Relaxed structures from a DFT study of ClF3 adsorbed on bare θ-TaN(0001), ending in Ta

They can include metastable forms and reference structures, such as a clean host or a free molecule. Learned potentials proposed many of the starting structures, and made any amorphous part.

A slab (ClF3N36Ta48), relaxed in r2SCAN+rVV10 with the first 36 atoms held:
88
Lattice="10.1499 0 0 -5.0749 8.79 0 0 0 30" pbc="T T F"
Ta 0 0 5
Ta 5.075 0 5
Ta 2.537 1.465 5
Ta 7.612 1.465 5
Ta 0 2.93 5
Ta 5.075 2.93 5
Ta -2.537 4.395 5
Ta 2.537 4.395 5
Ta 0 5.86 5
Ta 5.075 5.86 5
Ta -2.537 7.325 5
Ta 2.537 7.325 5
N 3.383 0 6.44
N 8.458 0 6.44
N 0.846 1.465 6.44
N 5.921 1.465 6.44
N -1.692 2.93 6.44
N 3.383 2.93 6.44
N 0.846 4.395 6.44
N 5.921 4.395 6.44
N -1.692 5.86 6.44
N 3.383 5.86 6.44
N -4.229 7.325 6.44
N 0.846 7.325 6.44
Ta 0 0 7.88
Ta 5.075 0 7.88
Ta 2.537 1.465 7.88
Ta 7.612 1.465 7.88
Ta 0 2.93 7.88
Ta 5.075 2.93 7.88
Ta -2.537 4.395 7.88
Ta 2.537 4.395 7.88
Ta 0 5.86 7.88
Ta 5.075 5.86 7.88
Ta -2.537 7.325 7.88
Ta 2.537 7.325 7.88
N 0.843 1.466 9.324
N 5.92 1.462 9.324
N 3.383 2.929 9.324
N 8.455 2.932 9.33
N 0.842 4.396 9.325
N 5.923 4.396 9.325
N -1.692 5.859 9.333
N 3.385 5.86 9.324
N -4.226 7.326 9.33
N 0.845 7.321 9.33
N -1.692 8.786 9.325
N 3.383 8.789 9.323
Ta 0 0.004 10.766
Ta 2.536 1.464 10.761
Ta 7.607 1.462 10.765
Ta -0.005 2.931 10.767
Ta 5.075 2.928 10.761
Ta 2.538 4.396 10.761
Ta 7.609 4.397 10.778
Ta -0.002 5.855 10.778
Ta 5.079 5.863 10.767
Ta -2.534 7.325 10.778
Ta 2.541 7.322 10.765
Ta 0 8.784 10.767
N 3.389 0.007 12.193
N 0.844 1.472 12.186
N 5.914 1.458 12.185
N 3.382 2.929 12.173
N 8.452 2.923 12.209
N 0.848 4.384 12.193
N 5.91 4.396 12.193
N -1.692 5.859 12.235
N 3.392 5.856 12.185
N -4.232 7.333 12.209
N 0.853 7.321 12.209
N 3.383 8.789 12.187
Ta 10.131 0.005 13.634
Ta 5.061 0.055 13.636
Ta 7.615 1.447 13.633
Ta 2.546 1.478 13.63
Ta 0.055 2.915 13.637
Ta 5.061 2.931 13.629
Ta 2.543 4.38 13.63
Ta 5.034 5.818 13.635
Ta 2.55 7.335 13.634
Ta 7.571 4.37 13.657
Ta 0.04 5.836 13.657
Ta -2.538 7.371 13.656
F 8.478 2.893 14.996
F 5.882 7.331 14.994
F 0.866 7.36 14.995
Cl -1.691 5.86 15.48

A slab (ClF3N36Ta48), relaxed in r2SCAN+rVV10 with the first 36 atoms held:
88
Lattice="10.1499 0 0 -5.0749 8.79 0 0 0 30" pbc="T T F"
Ta 0 0 5
Ta 5.075 0 5
Ta 2.537 1.465 5
Ta 7.612 1.465 5
Ta 0 2.93 5
Ta 5.075 2.93 5
Ta -2.537 4.395 5
Ta 2.537 4.395 5
Ta 0 5.86 5
Ta 5.075 5.86 5
Ta -2.537 7.325 5
Ta 2.537 7.325 5
N 3.383 0 6.44
N 8.458 0 6.44
N 0.846 1.465 6.44
N 5.921 1.465 6.44
N -1.692 2.93 6.44
N 3.383 2.93 6.44
N 0.846 4.395 6.44
N 5.921 4.395 6.44
N -1.692 5.86 6.44
N 3.383 5.86 6.44
N -4.229 7.325 6.44
N 0.846 7.325 6.44
Ta 0 0 7.88
Ta 5.075 0 7.88
Ta 2.537 1.465 7.88
Ta 7.612 1.465 7.88
Ta 0 2.93 7.88
Ta 5.075 2.93 7.88
Ta -2.537 4.395 7.88
Ta 2.537 4.395 7.88
Ta 0 5.86 7.88
Ta 5.075 5.86 7.88
Ta -2.537 7.325 7.88
Ta 2.537 7.325 7.88
N 3.38 0.001 9.331
N 8.463 0 9.325
N 0.847 1.462 9.332
N 5.92 1.464 9.324
N -1.689 2.93 9.325
N 3.38 2.925 9.33
N 0.846 4.393 9.325
N 5.918 4.393 9.323
N -1.694 5.863 9.324
N 3.383 5.856 9.324
N -4.23 7.325 9.331
N 0.845 7.327 9.324
Ta 5.076 0.002 10.767
Ta 2.533 1.46 10.782
Ta 7.619 1.466 10.761
Ta 0.002 2.931 10.771
Ta 5.072 2.923 10.766
Ta 2.534 4.391 10.767
Ta 7.61 4.397 10.759
Ta -0.001 5.866 10.761
Ta 5.071 5.853 10.767
Ta -2.54 7.324 10.773
Ta 2.542 7.325 10.761
Ta -5.072 8.789 10.778
N 8.455 0.003 12.188
N 0.842 1.465 12.232
N 5.933 1.462 12.184
N -1.694 2.938 12.176
N 3.38 2.93 12.214
N 0.844 4.408 12.184
N 5.917 4.384 12.183
N -1.691 5.862 12.185
N 3.379 5.851 12.186
N 0.853 7.333 12.178
N 5.919 7.311 12.218
N -1.69 8.781 12.225
Ta 7.573 1.457 13.63
Ta -0.043 2.978 13.646
Ta 5.122 2.956 13.638
Ta 2.541 4.444 13.64
Ta 7.619 4.373 13.627
Ta 0.015 5.828 13.632
Ta 5.076 5.852 13.636
Ta -2.499 7.276 13.64
Ta 2.515 7.316 13.63
Ta 0.04 8.77 13.638
Ta 2.545 1.479 13.656
Ta 5.011 8.78 13.658
F 3.426 2.942 15.01
F -4.204 7.295 15.004
F -1.648 8.788 15.012
Cl 0.788 1.504 15.486

A slab (ClF3N36Ta48), relaxed in rev-vdW-DF2 with the first 36 atoms held:
88
Lattice="10.1844 0 0 -5.0922 8.8199 0 0 0 30.102" pbc="T T F"
Ta 0 0 5.017
Ta 5.092 0 5.017
Ta 2.546 1.47 5.017
Ta 7.638 1.47 5.017
Ta 0 2.94 5.017
Ta 5.092 2.94 5.017
Ta -2.546 4.41 5.017
Ta 2.546 4.41 5.017
Ta 0 5.88 5.017
Ta 5.092 5.88 5.017
Ta -2.546 7.35 5.017
Ta 2.546 7.35 5.017
N 3.394 0 6.462
N 8.487 0 6.462
N 0.849 1.47 6.462
N 5.941 1.47 6.462
N -1.698 2.94 6.462
N 3.395 2.94 6.462
N 0.849 4.41 6.462
N 5.941 4.41 6.462
N -1.698 5.88 6.462
N 3.394 5.88 6.462
N -4.243 7.35 6.462
N 0.849 7.35 6.462
Ta 0 0 7.907
Ta 5.092 0 7.907
Ta 2.546 1.47 7.907
Ta 7.638 1.47 7.907
Ta 0 2.94 7.907
Ta 5.092 2.94 7.907
Ta -2.546 4.41 7.907
Ta 2.546 4.41 7.907
Ta 0 5.88 7.907
Ta 5.092 5.88 7.907
Ta -2.546 7.35 7.907
Ta 2.546 7.35 7.907
N 3.391 0.001 9.362
N 8.492 0 9.357
N 0.851 1.468 9.363
N 5.94 1.47 9.356
N -1.694 2.941 9.357
N 3.391 2.935 9.362
N 0.849 4.409 9.357
N 5.938 4.408 9.355
N -1.699 5.884 9.356
N 3.395 5.877 9.356
N -4.244 7.351 9.363
N 0.848 7.353 9.357
Ta 5.093 0.003 10.803
Ta 2.542 1.465 10.817
Ta 7.645 1.472 10.798
Ta 0.003 2.942 10.806
Ta 5.089 2.933 10.802
Ta -2.549 4.413 10.796
Ta 2.543 4.405 10.803
Ta -0.001 5.887 10.798
Ta 5.088 5.873 10.803
Ta -2.549 7.35 10.809
Ta 2.551 7.35 10.797
Ta -5.089 8.819 10.813
N 8.485 0.004 12.23
N 5.952 1.468 12.228
N -1.699 2.947 12.218
N 0.848 4.422 12.228
N 5.937 4.4 12.226
N -1.697 5.883 12.227
N 3.391 5.872 12.228
N 0.855 7.359 12.22
N 0.847 1.47 12.271
N 3.391 2.94 12.254
N 5.939 7.338 12.258
N -1.697 8.813 12.266
Ta 2.552 1.485 13.702
Ta 7.6 1.462 13.674
Ta -0.043 2.988 13.688
Ta 5.14 2.966 13.681
Ta 7.645 4.387 13.67
Ta 2.549 4.46 13.684
Ta 0.013 5.848 13.676
Ta 5.092 5.871 13.68
Ta -2.509 7.302 13.685
Ta 2.523 7.341 13.673
Ta 0.041 8.8 13.681
Ta 5.03 8.81 13.7
F 3.44 2.956 15.077
F -4.221 7.31 15.071
F -1.648 8.815 15.076
Cl 0.782 1.512 15.537

A slab (ClF3N36Ta48), relaxed in vdW-DF2 with the first 36 atoms held:
88
Lattice="10.427 0 0 -5.2135 9.03 0 0 0 30.819" pbc="T T F"
Ta 0 0 5.137
Ta 5.214 0 5.137
Ta 2.606 1.505 5.137
Ta 7.82 1.505 5.137
Ta 0 3.01 5.137
Ta 5.214 3.01 5.137
Ta -2.606 4.515 5.137
Ta 2.606 4.515 5.137
Ta 0 6.02 5.137
Ta 5.213 6.02 5.137
Ta -2.606 7.525 5.137
Ta 2.606 7.525 5.137
N 3.475 0 6.616
N 8.689 0 6.616
N 0.869 1.505 6.616
N 6.083 1.505 6.616
N -1.738 3.01 6.616
N 3.475 3.01 6.616
N 0.869 4.515 6.616
N 6.083 4.515 6.616
N -1.738 6.02 6.616
N 3.475 6.02 6.616
N -4.345 7.525 6.616
N 0.869 7.525 6.616
Ta 0 0 8.095
Ta 5.214 0 8.095
Ta 2.606 1.505 8.095
Ta 7.82 1.505 8.095
Ta 0 3.01 8.095
Ta 5.214 3.01 8.095
Ta -2.606 4.515 8.095
Ta 2.606 4.515 8.095
Ta 0 6.02 8.095
Ta 5.213 6.02 8.095
Ta -2.606 7.525 8.095
Ta 2.606 7.525 8.095
N 3.472 0.001 9.587
N 8.695 0 9.58
N 0.871 1.502 9.588
N 6.082 1.504 9.579
N -1.734 3.011 9.58
N 3.471 3.004 9.586
N 0.869 4.514 9.581
N 6.079 4.513 9.578
N -1.74 6.024 9.579
N 3.476 6.016 9.579
N -4.345 7.525 9.587
N 0.869 7.528 9.579
Ta 5.215 0.004 11.061
Ta 2.601 1.499 11.078
Ta 7.83 1.508 11.055
Ta 0.003 3.013 11.066
Ta 5.209 3.001 11.061
Ta -2.61 4.519 11.053
Ta 2.602 4.509 11.062
Ta -0.002 6.03 11.055
Ta 5.208 6.011 11.061
Ta -2.612 7.526 11.069
Ta 2.612 7.525 11.055
Ta -5.209 9.028 11.074
N 8.694 0.004 12.515
N 6.1 1.502 12.511
N -1.735 3.024 12.502
N 3.468 3.004 12.547
N 0.863 4.531 12.513
N 6.074 4.5 12.51
N -1.741 6.028 12.512
N 3.469 6.006 12.512
N 0.879 7.54 12.504
N 0.867 1.505 12.566
N 6.077 7.508 12.552
N -1.739 9.023 12.562
Ta 2.611 1.521 14.034
Ta 7.774 1.496 14.002
Ta 5.274 3.04 14.015
Ta -0.052 3.069 14.027
Ta 7.829 4.489 14
Ta 2.606 4.578 14.016
Ta 0.016 5.984 14.005
Ta 5.209 6.003 14.01
Ta -2.561 7.462 14.019
Ta 2.58 7.516 14.003
Ta 0.054 9.007 14.014
Ta 5.134 9.02 14.039
F 3.526 3.03 15.431
F 6.105 7.479 15.426
F -1.682 9.021 15.431
Cl 0.797 1.549 15.943
